Relaxed structures: I4/mmm Ca4Bi2O(001) on Fm-3m Xe(100)

4 cells of Ca4Bi2O(001) on 5 of Xe(100), with [100] along [01-3]; the film is strained by +2.5% and +2.5% in the plane and −1.1% along its normal. The learned potential PET-MAD placed the film on the substrate, for up to three pairs of terminations. DFT then relaxed up to 6 Å on each side of the interface, with the rest of the substrate held and the rest of the film rigid, and the same atoms of each slab alone.

The interface (24 Bi, 48 Ca, 12 O and 30 Xe atoms), relaxed in r2SCAN+rVV10:
114
Lattice="4.3282 8.6563 0 -8.6563 4.3282 0 0 0 56" pbc="T T F"
Xe -2.187 2.17 7.616
Xe -6.515 6.498 7.616
Xe -2.187 6.498 7.616
Xe 2.141 6.498 7.616
Xe -2.187 10.826 7.616
Xe -4.339 4.323 10.774
Xe -0.011 4.323 10.774
Xe -4.339 8.651 10.774
Xe -0.011 8.651 10.774
Xe 4.317 8.651 10.774
Xe -2.164 2.164 13.894
Xe -6.492 6.492 13.894
Xe -2.164 6.492 13.894
Xe 2.164 6.492 13.894
Xe -2.164 10.82 13.894
Xe 0 0 16.955
Xe -4.328 4.328 16.955
Xe 0 4.328 16.955
Xe -4.328 8.656 16.955
Xe 0 8.656 16.955
Xe -2.148 10.784 20.032
Xe -2.13 2.198 20.065
Xe -6.504 6.503 20.072
Xe -2.109 6.463 20.091
Xe 2.181 6.459 20.075
Xe -4.374 4.399 23.109
Xe 0.094 8.744 23.106
Xe -4.334 12.934 23.111
Xe -4.212 8.618 23.167
Xe 0.02 4.359 23.628
Ca 0.008 4.383 27.108
Ca -4.32 6.548 27.118
Ca 2.172 8.712 27.118
Ca -2.156 10.877 27.128
Bi -3.234 3.293 27.272
Bi -7.557 5.47 27.271
Bi -1.084 7.627 27.271
Bi -5.406 9.804 27.272
Ca -1.072 2.221 29.602
Ca -5.401 4.385 29.603
O 0.008 4.384 29.564
Ca -2.155 5.464 29.602
O -4.32 6.548 29.556
Ca 1.088 6.547 29.602
Ca -6.485 7.632 29.602
Ca -3.239 8.711 29.603
O 2.172 8.712 29.556
Ca 0.009 9.793 29.603
O -2.156 10.876 29.556
Ca -4.321 11.96 29.603
Bi -3.237 3.303 31.899
Bi -7.565 5.467 31.899
Bi -1.073 7.631 31.899
Bi -5.401 9.795 31.899
Ca 0.006 4.382 32.246
Ca -4.322 6.546 32.246
Ca 2.171 8.71 32.246
Ca -2.158 10.874 32.246
Ca -3.241 3.301 35.128
Ca -7.569 5.465 35.128
Ca -1.077 7.629 35.128
Ca -5.405 9.793 35.128
Bi 0.005 4.383 35.474
Bi -4.323 6.547 35.474
Bi 2.17 8.711 35.474
Bi -2.159 10.876 35.474
Ca -1.076 2.219 37.759
O -3.241 3.303 37.759
Ca -5.404 4.383 37.759
O -7.569 5.467 37.759
Ca -2.158 5.465 37.76
Ca 1.088 6.547 37.759
Ca -6.486 7.629 37.76
O -1.077 7.631 37.759
Ca -3.24 8.711 37.759
O -5.405 9.795 37.759
Ca 0.006 9.793 37.76
Ca -4.322 11.957 37.76
Bi 0.009 4.385 40.045
Bi -4.319 6.549 40.045
Bi 2.173 8.713 40.045
Bi -2.155 10.877 40.045
Ca -3.24 3.3 40.392
Ca -7.568 5.464 40.392
Ca -1.076 7.628 40.392
Ca -5.404 9.792 40.392
Ca 0.005 4.383 43.274
Ca -4.323 6.547 43.274
Ca 2.17 8.711 43.274
Ca -2.159 10.875 43.274
Bi -3.241 3.301 43.62
Bi -7.569 5.465 43.62
Bi -1.077 7.63 43.62
Bi -5.405 9.793 43.62
Ca -1.078 2.217 45.904
Ca -5.406 4.381 45.904
Ca -2.16 5.465 45.906
Ca 1.086 6.545 45.904
Ca -6.488 7.629 45.906
Ca -3.242 8.71 45.904
Ca 0.004 9.793 45.906
Ca -4.324 11.957 45.906
O 0.003 4.384 45.96
O -4.325 6.548 45.96
O 2.167 8.712 45.96
O -2.161 10.876 45.96
Bi -3.243 3.303 48.254
Bi -7.571 5.467 48.254
Bi -1.079 7.631 48.254
Bi -5.407 9.795 48.254
Ca 0.005 4.383 48.377
Ca -4.323 6.547 48.377
Ca 2.169 8.711 48.377
Ca -2.159 10.875 48.377

The strained slab of I4/mmm Ca4Bi2O(001) alone (24 Bi, 48 Ca and 12 O atoms), relaxed in r2SCAN+rVV10:
84
Lattice="4.3282 8.6563 0 -8.6563 4.3282 0 0 0 34.56" pbc="T T F"
Ca 0.01 4.385 6.65
Ca -4.318 6.548 6.651
Ca 2.174 8.711 6.651
Ca -2.154 10.877 6.652
Bi -3.236 3.302 6.803
Bi -7.564 5.466 6.803
Bi -1.072 7.63 6.803
Bi -5.4 9.794 6.803
Ca -1.072 2.22 9.127
Ca -5.4 4.383 9.128
O 0.011 4.385 9.082
Ca -2.154 5.467 9.128
O -4.318 6.548 9.082
Ca 1.092 6.546 9.129
Ca -6.482 7.63 9.128
Ca -3.236 8.712 9.128
O 2.175 8.712 9.081
Ca 0.011 9.794 9.127
O -2.154 10.876 9.081
Ca -4.319 11.959 9.128
Bi -3.234 3.303 11.425
Bi -7.562 5.467 11.425
Bi -1.07 7.631 11.425
Bi -5.398 9.795 11.425
Ca 0.01 4.382 11.771
Ca -4.319 6.546 11.771
Ca 2.174 8.71 11.771
Ca -2.155 10.874 11.771
Ca -3.238 3.301 14.653
Ca -7.566 5.465 14.653
Ca -1.074 7.629 14.653
Ca -5.402 9.793 14.653
Bi 0.008 4.383 14.999
Bi -4.32 6.547 14.999
Bi 2.172 8.711 14.999
Bi -2.156 10.875 14.999
Ca -1.073 2.219 17.285
O -3.238 3.302 17.284
Ca -5.401 4.383 17.285
O -7.566 5.466 17.284
Ca -2.155 5.465 17.286
Ca 1.091 6.547 17.285
Ca -6.483 7.629 17.286
O -1.074 7.631 17.284
Ca -3.237 8.711 17.285
O -5.402 9.795 17.284
Ca 0.009 9.793 17.286
Ca -4.319 11.957 17.286
Bi 0.012 4.385 19.571
Bi -4.316 6.549 19.571
Bi 2.176 8.713 19.571
Bi -2.152 10.877 19.571
Ca -3.237 3.3 19.917
Ca -7.565 5.464 19.917
Ca -1.073 7.628 19.917
Ca -5.401 9.792 19.917
Ca 0.008 4.383 22.799
Ca -4.32 6.547 22.799
Ca 2.172 8.711 22.799
Ca -2.156 10.875 22.799
Bi -3.238 3.301 23.146
Bi -7.566 5.465 23.146
Bi -1.074 7.629 23.146
Bi -5.402 9.793 23.146
Ca -1.075 2.217 25.43
Ca -5.403 4.381 25.43
Ca -2.157 5.464 25.431
Ca 1.089 6.545 25.43
Ca -6.485 7.628 25.431
Ca -3.239 8.709 25.43
Ca 0.008 9.792 25.431
Ca -4.321 11.957 25.431
O 0.006 4.383 25.485
O -4.322 6.548 25.485
O 2.17 8.711 25.485
O -2.158 10.876 25.485
Bi -3.24 3.303 27.779
Bi -7.569 5.467 27.779
Bi -1.076 7.631 27.779
Bi -5.404 9.795 27.779
Ca 0.008 4.383 27.902
Ca -4.32 6.547 27.902
Ca 2.172 8.711 27.902
Ca -2.156 10.875 27.902
